Relaxed structures from a DFT study of pyrrolidine adsorbed on hydroxylated α-Al2O3(0001), with 15.3 bridging OH per nm²

They can include metastable forms and reference structures, such as a clean host or a free molecule. Learned potentials proposed many of the starting structures, and made any amorphous part.

The free adsorbate (C4H9N), relaxed in r2SCAN+rVV10:
14
C4H9N
C -0.997 0.634 0.016
C -0.741 -0.861 0.327
C 0.748 -1.068 -0.028
N 1.39 0.248 0.043
C 0.367 1.151 -0.491
H -1.297 1.169 0.919
H -1.789 0.777 -0.721
H -0.913 -1.07 1.384
H -1.393 -1.523 -0.244
H 0.841 -1.43 -1.057
H 1.258 -1.781 0.62
H 1.544 0.478 1.02
H 0.577 2.182 -0.205
H 0.407 1.094 -1.583

A slab (Al49C4H30NO84), relaxed in r2SCAN+rVV10 with the first 35 atoms held:
168
Lattice="12.5758 0 0 -6.2879 10.891 0 0 0 28" pbc="T T F"
Al 0.001 0 5
Al 8.085 1.556 5
Al 3.594 3.112 5
Al -0.897 4.668 5
Al 7.187 6.224 5
Al 2.696 7.78 5
Al -1.796 9.335 5
O 11.002 0.59 5.137
O 1.299 1.069 5.137
O 3.871 1.453 5.137
O 6.511 2.146 5.137
O 9.383 2.625 5.137
O -0.621 3.009 5.137
O 2.019 3.702 5.137
O 4.892 4.181 5.137
O 7.464 4.565 5.137
O -2.472 5.258 5.137
O 0.401 5.737 5.137
O 2.972 6.121 5.137
O 5.612 6.814 5.137
O -4.091 7.293 5.137
O -1.519 7.677 5.137
O 1.121 8.369 5.137
O 3.994 8.848 5.137
O 6.565 9.233 5.137
O -3.37 9.925 5.137
O -0.498 10.404 5.137
O 2.074 10.789 5.137
Al 5.391 1.038 6.002
Al 0.899 2.594 6.002
Al 8.984 4.149 6.002
Al 4.492 5.705 6.002
Al 0.001 7.261 6.002
Al -4.49 8.817 6.002
Al 3.594 10.373 6.002
Al 2.696 0.519 6.281
Al 10.78 2.075 6.28
Al 6.289 3.631 6.281
Al 1.797 5.187 6.281
Al -2.694 6.743 6.281
Al 5.391 8.298 6.281
Al 0.898 9.854 6.281
O 4.276 0.065 7.282
O 6.789 0.559 7.279
O 9.598 0.933 7.28
O -0.216 1.621 7.281
O 2.298 2.115 7.279
O 5.107 2.489 7.279
O 7.869 3.175 7.279
O 10.383 3.67 7.277
O 0.615 4.045 7.279
O 3.376 4.733 7.281
O 5.889 5.228 7.276
O 8.7 5.6 7.277
O -1.114 6.289 7.281
O 1.399 6.783 7.279
O 4.207 7.157 7.279
O 6.968 7.845 7.278
O -3.092 8.339 7.277
O -0.284 8.712 7.281
O 2.478 9.401 7.281
O 4.992 9.895 7.279
O -4.774 10.268 7.279
Al 8.086 1.555 8.151
Al 3.595 3.111 8.15
Al -0.897 4.666 8.151
Al 7.187 6.223 8.151
Al 2.696 7.778 8.151
Al -1.796 9.332 8.155
Al -6.286 10.889 8.15
Al 5.388 1.036 8.612
Al 0.897 2.594 8.611
Al 8.98 4.152 8.611
Al 4.49 5.707 8.611
Al -0.005 7.262 8.613
Al -4.493 8.816 8.611
Al 3.591 10.374 8.611
O 8.361 0.122 9.465
O 11.186 0.479 9.469
O 1.113 0.965 9.467
O 3.87 1.676 9.465
O 6.694 2.033 9.469
O 9.198 2.523 9.468
O -0.62 3.232 9.465
O 2.204 3.589 9.469
O 4.703 4.077 9.465
O 7.455 4.784 9.451
O -2.283 5.142 9.465
O 0.217 5.633 9.467
O 2.972 6.345 9.464
O 5.795 6.7 9.47
O 8.294 7.187 9.455
O -1.523 7.897 9.468
O 1.304 8.258 9.47
O 3.807 8.745 9.467
O 6.564 9.457 9.464
O -3.187 9.812 9.47
O -0.685 10.299 9.469
Al 2.698 0.515 10.386
Al 10.782 2.075 10.384
Al 6.287 3.632 10.38
Al 1.8 5.186 10.384
Al -2.706 6.731 10.396
Al 5.394 8.294 10.385
Al 0.899 9.855 10.387
Al 12.554 0.019 10.72
Al 8.064 1.581 10.723
Al 3.572 3.131 10.721
Al -0.918 4.691 10.722
Al 7.176 6.24 10.723
Al 2.674 7.801 10.721
Al -1.82 9.347 10.728
O 8.708 5.768 11.543
O 6.942 0.447 11.615
H 4.825 0.595 11.65
O 9.606 1.103 11.57
O -0.419 1.542 11.63
O 2.451 1.997 11.614
H 0.337 2.153 11.645
O 5.114 2.657 11.569
O 7.667 3.108 11.627
O -2.031 3.553 11.623
H 8.406 3.742 11.623
O 0.626 4.21 11.567
O 3.173 4.653 11.63
O 6.043 5.111 11.612
O -1.311 6.212 11.633
O 1.554 6.666 11.614
H -0.561 6.831 11.637
O 4.214 7.325 11.573
O 6.765 7.767 11.626
O -2.955 8.223 11.604
H 7.527 8.371 11.646
O -0.275 8.879 11.571
O 2.274 9.323 11.63
O 5.143 9.778 11.613
H 3.028 9.937 11.649
O -4.77 10.438 11.573
O -2.218 10.874 11.632
H 3.928 5.266 11.651
H 7.35 0.154 12.433
H 2.864 1.706 12.431
H -1.592 3.242 12.419
H 6.471 4.813 12.419
H 1.968 6.373 12.429
H -2.619 7.894 12.44
H 5.556 9.487 12.43
H 9.773 1.374 12.472
H 5.275 2.938 12.469
H 0.799 4.477 12.469
H 8.888 5.96 12.494
H 4.369 7.61 12.473
H -0.113 9.147 12.475
H -4.611 10.724 12.472
H 8.957 4.013 13.963
H 6.671 6.734 13.959
N -3.31 6.081 14.21
H -2.303 6.19 14.227
H 6.679 4.412 14.481
H -3.979 8.067 14.458
C 8.829 4.778 14.732
C 7.116 6.519 14.933
C -4.049 7.097 14.957
C 7.348 5.004 15.109
H 9.404 4.479 15.619
H 6.475 6.94 15.709
H -3.688 7.207 15.993
H 7.167 4.693 16.139

A slab (Al49C4H30NO84), relaxed in r2SCAN+rVV10 with the first 35 atoms held:
168
Lattice="12.5758 0 0 -6.2879 10.891 0 0 0 28" pbc="T T F"
Al 0.001 0 5
Al 8.085 1.556 5
Al 3.594 3.112 5
Al -0.897 4.668 5
Al 7.187 6.224 5
Al 2.696 7.78 5
Al -1.796 9.335 5
O 11.002 0.59 5.137
O 1.299 1.069 5.137
O 3.871 1.453 5.137
O 6.511 2.146 5.137
O 9.383 2.625 5.137
O -0.621 3.009 5.137
O 2.019 3.702 5.137
O 4.892 4.181 5.137
O 7.464 4.565 5.137
O -2.472 5.258 5.137
O 0.401 5.737 5.137
O 2.972 6.121 5.137
O 5.612 6.814 5.137
O -4.091 7.293 5.137
O -1.519 7.677 5.137
O 1.121 8.369 5.137
O 3.994 8.848 5.137
O 6.565 9.233 5.137
O -3.37 9.925 5.137
O -0.498 10.404 5.137
O 2.074 10.789 5.137
Al 5.391 1.038 6.002
Al 0.899 2.594 6.002
Al 8.984 4.149 6.002
Al 4.492 5.705 6.002
Al 0.001 7.261 6.002
Al -4.49 8.817 6.002
Al 3.594 10.373 6.002
Al 2.696 0.519 6.28
Al 10.78 2.075 6.281
Al 6.289 3.631 6.281
Al 1.797 5.188 6.281
Al -2.694 6.742 6.281
Al 5.39 8.298 6.282
Al 0.899 9.854 6.281
O 4.276 0.065 7.281
O 6.79 0.559 7.278
O 9.598 0.933 7.279
O -0.216 1.621 7.281
O 2.298 2.115 7.278
O 5.107 2.488 7.277
O 7.869 3.177 7.281
O 10.382 3.671 7.277
O 0.615 4.044 7.279
O 3.376 4.733 7.281
O 5.89 5.228 7.278
O 8.699 5.601 7.278
O -1.115 6.289 7.279
O 1.399 6.783 7.278
O 4.207 7.156 7.281
O 6.969 7.845 7.281
O -3.093 8.339 7.278
O -0.283 8.713 7.279
O 2.48 9.4 7.281
O 4.992 9.894 7.28
O -4.775 10.269 7.28
Al 3.595 3.11 8.145
Al 0.001 -0.001 8.152
Al 8.088 1.554 8.151
Al -0.898 4.667 8.151
Al 7.187 6.222 8.151
Al 2.695 7.778 8.155
Al -1.795 9.333 8.151
Al 5.39 1.036 8.61
Al 0.894 2.596 8.612
Al 8.981 4.15 8.611
Al 4.487 5.707 8.612
Al -0.002 7.262 8.612
Al -4.494 8.818 8.612
Al 3.592 10.372 8.613
O 8.361 0.12 9.465
O 11.187 0.478 9.47
O 1.114 0.968 9.468
O 3.87 1.676 9.461
O 6.696 2.033 9.467
O 9.196 2.52 9.466
O -0.625 3.231 9.462
O 2.202 3.587 9.472
O 4.71 4.073 9.46
O 7.462 4.789 9.463
O -2.29 5.145 9.465
O 0.211 5.63 9.459
O 2.967 6.343 9.468
O 5.795 6.701 9.471
O 8.297 7.189 9.466
O -1.522 7.902 9.462
O 1.305 8.258 9.467
O 3.807 8.743 9.47
O 6.565 9.458 9.466
O -3.187 9.815 9.469
O -0.684 10.3 9.467
Al 2.696 0.519 10.383
Al 10.779 2.075 10.388
Al 6.295 3.63 10.382
Al 1.786 5.183 10.395
Al -2.694 6.741 10.385
Al 5.391 8.299 10.389
Al 0.9 9.85 10.388
Al 12.555 0.024 10.725
Al 8.064 1.574 10.723
Al 3.584 3.127 10.706
Al -0.921 4.688 10.722
Al 7.164 6.245 10.723
Al 2.672 7.793 10.73
Al -1.82 9.355 10.722
O 6.938 0.442 11.611
H 4.832 0.595 11.644
O 9.604 1.098 11.57
O -0.421 1.547 11.63
O 2.466 2.007 11.625
H 0.32 2.176 11.646
O 5.12 2.652 11.564
O 7.664 3.097 11.628
O -2.049 3.556 11.609
H 8.42 3.709 11.648
O 0.611 4.228 11.579
O 3.195 4.656 11.604
O 6.042 5.109 11.612
H 3.937 5.286 11.63
O 8.705 5.767 11.566
O -1.327 6.213 11.62
O 1.535 6.667 11.596
H -0.569 6.822 11.642
O 4.217 7.32 11.572
O 6.764 7.766 11.63
O -2.947 8.225 11.609
O -0.279 8.881 11.569
O 2.272 9.317 11.633
O 5.145 9.78 11.614
O -4.766 10.444 11.571
O -2.217 10.88 11.628
H 7.521 8.377 11.652
H 3.025 9.932 11.654
H 7.335 0.156 12.437
H 2.906 1.679 12.415
H -1.652 3.286 12.44
H 6.449 4.819 12.432
H -2.55 7.935 12.434
H 5.545 9.492 12.438
H 9.772 1.364 12.473
H 5.298 2.905 12.469
H 0.728 4.502 12.501
H 8.881 6.018 12.472
H 1.782 6.401 12.485
H 4.376 7.586 12.477
H -0.113 9.135 12.476
H -4.6 10.705 12.476
H 2.422 4.149 13.264
H 1.118 2.367 14.014
N 1.905 4.319 14.133
H 3.41 1.841 14.583
H 3.425 5.711 14.564
C 1.586 3.027 14.747
H 4.69 3.733 14.991
C 2.862 4.919 15.064
C 2.917 2.49 15.313
H 0.871 3.194 15.561
C 3.761 3.764 15.564
H 2.314 5.366 15.899
H 2.775 1.896 16.218
H 4.035 3.881 16.613

A slab (Al49C4H30NO84), relaxed in r2SCAN+rVV10 with the first 35 atoms held:
168
Lattice="12.5758 0 0 -6.2879 10.891 0 0 0 28" pbc="T T F"
Al 0.001 0 5
Al 8.085 1.556 5
Al 3.594 3.112 5
Al -0.897 4.668 5
Al 7.187 6.224 5
Al 2.696 7.78 5
Al -1.796 9.335 5
O 11.002 0.59 5.137
O 1.299 1.069 5.137
O 3.871 1.453 5.137
O 6.511 2.146 5.137
O 9.383 2.625 5.137
O -0.621 3.009 5.137
O 2.019 3.702 5.137
O 4.892 4.181 5.137
O 7.464 4.565 5.137
O -2.472 5.258 5.137
O 0.401 5.737 5.137
O 2.972 6.121 5.137
O 5.612 6.814 5.137
O -4.091 7.293 5.137
O -1.519 7.677 5.137
O 1.121 8.369 5.137
O 3.994 8.848 5.137
O 6.565 9.233 5.137
O -3.37 9.925 5.137
O -0.498 10.404 5.137
O 2.074 10.789 5.137
Al 5.391 1.038 6.002
Al 0.899 2.594 6.002
Al 8.984 4.149 6.002
Al 4.492 5.705 6.002
Al 0.001 7.261 6.002
Al -4.49 8.817 6.002
Al 3.594 10.373 6.002
Al 2.695 0.52 6.281
Al 10.78 2.075 6.28
Al 6.288 3.631 6.282
Al 1.798 5.186 6.281
Al -2.694 6.742 6.28
Al 5.39 8.299 6.281
Al 0.899 9.854 6.28
O 4.275 0.066 7.281
O 6.788 0.56 7.278
O 9.597 0.933 7.278
O -0.217 1.622 7.278
O 2.298 2.115 7.278
O 5.105 2.488 7.281
O 7.868 3.178 7.282
O 10.381 3.671 7.278
O 0.615 4.045 7.278
O 3.378 4.733 7.282
O 5.891 5.226 7.279
O 8.699 5.601 7.279
O -1.114 6.288 7.28
O 1.4 6.782 7.279
O 4.209 7.156 7.279
O 6.971 7.844 7.28
O -3.092 8.338 7.278
O -0.283 8.712 7.278
O 2.478 9.4 7.28
O 4.992 9.894 7.277
O -4.774 10.267 7.279
Al -1.795 9.334 8.145
Al 0.001 0 8.15
Al 8.085 1.554 8.151
Al 3.593 3.11 8.155
Al -0.896 4.665 8.15
Al 7.187 6.222 8.151
Al 2.698 7.777 8.151
Al 5.385 1.04 8.612
Al 0.896 2.593 8.611
Al 8.98 4.15 8.611
Al 4.49 5.704 8.613
Al 0.001 7.26 8.609
Al -4.495 8.82 8.611
Al 3.591 10.373 8.61
O 8.361 0.121 9.462
O 11.183 0.478 9.464
O 1.109 0.963 9.458
O 3.865 1.674 9.469
O 6.693 2.033 9.47
O 9.195 2.521 9.465
O -0.624 3.234 9.461
O 2.204 3.589 9.468
O 4.705 4.075 9.47
O 7.463 4.79 9.466
O -2.289 5.147 9.468
O 0.214 5.632 9.467
O 2.971 6.343 9.465
O 5.797 6.701 9.47
O 8.3 7.191 9.467
O -1.519 7.899 9.46
O 1.306 8.256 9.467
O 3.806 8.743 9.465
O 6.56 9.454 9.46
O -3.186 9.81 9.472
O -0.68 10.297 9.461
Al 2.683 0.514 10.396
Al 10.78 2.073 10.384
Al 6.29 3.631 10.389
Al 1.798 5.182 10.387
Al -2.693 6.742 10.382
Al 5.389 8.298 10.387
Al 0.906 9.853 10.382
Al 12.553 0.02 10.721
Al 8.063 1.578 10.723
Al 3.57 3.125 10.731
Al -0.922 4.687 10.722
Al 7.165 6.247 10.723
Al 2.674 7.797 10.722
Al -1.807 9.351 10.707
O 6.941 0.441 11.613
H 4.834 0.614 11.636
O 9.603 1.099 11.566
O -0.429 1.545 11.62
O 2.433 1.999 11.597
H 0.329 2.153 11.643
O 5.115 2.653 11.572
O 7.663 3.099 11.629
O -2.048 3.557 11.609
O 0.619 4.213 11.568
O 3.17 4.649 11.632
O 6.044 5.113 11.614
O 8.708 5.777 11.571
O -1.318 6.212 11.627
O 1.549 6.665 11.611
H -0.556 6.817 11.642
O 4.215 7.322 11.569
O 6.767 7.772 11.628
O -2.923 8.228 11.623
H 7.506 8.403 11.636
O -0.27 8.877 11.565
O 2.275 9.32 11.627
O 5.137 9.779 11.608
H 3.032 9.931 11.646
O -4.779 10.449 11.572
O -2.197 10.876 11.613
H 8.42 3.709 11.65
H 3.923 5.264 11.653
H 7.352 0.15 12.43
H -1.649 3.267 12.433
H 6.443 4.825 12.438
H 1.947 6.378 12.437
H -2.48 7.896 12.41
H 5.535 9.511 12.44
H 9.779 1.352 12.472
H 2.688 1.726 12.482
H 5.275 2.916 12.479
H 0.786 4.467 12.475
H 8.873 6.04 12.476
H 4.382 7.589 12.472
H -0.092 9.132 12.469
H -4.654 10.707 12.499
H -2.982 10.321 13.298
H -4.357 8.523 13.883
N -3.57 10.465 14.125
H -2.098 8.021 14.617
H 4.202 0.936 14.736
C -3.951 9.16 14.67
C 3.574 0.152 15.164
C -2.68 8.604 15.338
H -4.734 9.313 15.421
H -0.884 9.857 15.359
C -1.898 9.87 15.764
H 2.942 0.607 15.932
H -2.9 7.943 16.178
H -1.809 9.953 16.848

A slab (Al49C4H30NO84), relaxed in r2SCAN+rVV10 with the first 35 atoms held:
168
Lattice="12.5758 0 0 -6.2879 10.891 0 0 0 28" pbc="T T F"
Al 0.001 0 5
Al 8.085 1.556 5
Al 3.594 3.112 5
Al -0.897 4.668 5
Al 7.187 6.224 5
Al 2.696 7.78 5
Al -1.796 9.335 5
O 11.002 0.59 5.137
O 1.299 1.069 5.137
O 3.871 1.453 5.137
O 6.511 2.146 5.137
O 9.383 2.625 5.137
O -0.621 3.009 5.137
O 2.019 3.702 5.137
O 4.892 4.181 5.137
O 7.464 4.565 5.137
O -2.472 5.258 5.137
O 0.401 5.737 5.137
O 2.972 6.121 5.137
O 5.612 6.814 5.137
O -4.091 7.293 5.137
O -1.519 7.677 5.137
O 1.121 8.369 5.137
O 3.994 8.848 5.137
O 6.565 9.233 5.137
O -3.37 9.925 5.137
O -0.498 10.404 5.137
O 2.074 10.789 5.137
Al 5.391 1.038 6.002
Al 0.899 2.594 6.002
Al 8.984 4.149 6.002
Al 4.492 5.705 6.002
Al 0.001 7.261 6.002
Al -4.49 8.817 6.002
Al 3.594 10.373 6.002
Al 2.696 0.519 6.281
Al 10.78 2.075 6.28
Al 6.289 3.631 6.281
Al 1.797 5.187 6.281
Al -2.694 6.743 6.281
Al 5.391 8.298 6.281
Al 0.898 9.854 6.281
O 4.276 0.066 7.282
O 6.789 0.559 7.279
O 9.598 0.933 7.279
O -0.216 1.621 7.281
O 2.298 2.115 7.279
O 5.107 2.489 7.279
O 7.869 3.176 7.281
O 10.383 3.67 7.278
O 0.615 4.044 7.279
O 3.377 4.733 7.281
O 5.891 5.227 7.279
O 8.7 5.599 7.278
O -1.114 6.289 7.28
O 1.399 6.783 7.278
O 4.208 7.157 7.279
O 6.968 7.846 7.279
O -3.092 8.34 7.277
O -0.283 8.713 7.28
O 2.479 9.401 7.281
O 4.992 9.895 7.279
O -4.774 10.269 7.279
Al 0.003 -0.001 8.15
Al 8.086 1.555 8.15
Al 3.596 3.111 8.15
Al -0.897 4.667 8.15
Al 7.189 6.224 8.152
Al 2.696 7.778 8.15
Al -1.796 9.334 8.155
Al 5.388 1.037 8.612
Al 0.897 2.595 8.611
Al 8.981 4.151 8.61
Al 4.491 5.707 8.611
Al -0.005 7.263 8.613
Al -4.492 8.818 8.611
Al 3.591 10.373 8.611
O 8.361 0.121 9.465
O 11.186 0.479 9.469
O 1.113 0.966 9.467
O 3.871 1.677 9.465
O 6.695 2.034 9.47
O 9.198 2.521 9.466
O -0.621 3.233 9.464
O 2.204 3.589 9.469
O 4.705 4.077 9.466
O 7.462 4.786 9.463
O -2.288 5.142 9.468
O 0.217 5.632 9.463
O 2.972 6.345 9.464
O 5.796 6.7 9.471
O 8.294 7.186 9.455
O -1.523 7.9 9.463
O 1.306 8.257 9.469
O 3.808 8.745 9.467
O 6.565 9.457 9.464
O -3.186 9.816 9.467
O -0.684 10.3 9.47
Al 2.698 0.516 10.385
Al 10.782 2.076 10.383
Al 6.29 3.631 10.383
Al 1.799 5.186 10.384
Al -2.702 6.737 10.393
Al 5.393 8.295 10.384
Al 0.899 9.854 10.387
Al 12.553 0.021 10.72
Al 8.064 1.578 10.721
Al 3.573 3.132 10.721
Al -0.919 4.693 10.72
Al 7.175 6.242 10.726
Al 2.674 7.801 10.721
Al -1.82 9.347 10.731
O 6.942 0.446 11.614
O 9.606 1.102 11.569
O -0.421 1.544 11.63
O 2.453 1.998 11.615
H 0.334 2.157 11.646
O 5.115 2.658 11.571
O 7.67 3.104 11.625
O -2.035 3.555 11.619
H 8.418 3.727 11.633
O 0.623 4.212 11.569
O 3.173 4.654 11.63
O 6.041 5.111 11.613
H 3.927 5.268 11.65
O 8.706 5.787 11.583
O -1.316 6.214 11.617
O 1.554 6.666 11.613
H -0.574 6.841 11.641
O 4.214 7.325 11.572
O 6.765 7.769 11.628
O -2.965 8.228 11.581
H 7.526 8.375 11.64
O -0.273 8.877 11.566
O 2.274 9.322 11.63
O 5.144 9.779 11.613
H 3.028 9.936 11.649
O -4.771 10.442 11.574
O -2.218 10.874 11.633
H 4.826 0.594 11.651
H 7.346 0.151 12.433
H 2.868 1.707 12.43
H -1.608 3.243 12.421
H 6.454 4.819 12.43
H 1.966 6.373 12.429
H 5.559 9.486 12.427
H 9.77 1.374 12.471
H 5.276 2.937 12.471
H 0.791 4.486 12.47
H 8.875 6.138 12.477
H 4.371 7.611 12.472
H -2.739 7.91 12.46
H -0.108 9.12 12.476
H -4.618 10.739 12.47
H 7.992 4.203 13.868
H -1.909 5.276 13.854
H 7.054 6.477 13.989
N -3.434 6.653 14.295
C -2.412 5.667 14.742
C 7.806 6.183 14.727
H -3.245 7.573 14.666
C 7.99 4.675 14.855
H 9.837 3.588 15.359
H -1.657 6.141 15.374
H 7.21 4.209 15.459
C 9.384 4.574 15.477
H 7.519 6.607 15.699
H 9.329 4.792 16.548

The free adsorbate (C4H9N), relaxed in r2SCAN+rVV10:
14
C4H9N
C -1.027 0.646 0.149
C -0.833 -0.891 0.105
C 0.68 -1.074 -0.061
N 1.074 0.151 -0.754
C 0.388 1.213 -0.021
H -1.485 0.984 1.079
H -1.667 0.972 -0.671
H -1.203 -1.387 1.002
H -1.358 -1.316 -0.75
H 0.947 -1.956 -0.645
H 1.155 -1.163 0.932
H 2.078 0.279 -0.759
H 0.837 1.392 0.971
H 0.413 2.15 -0.578
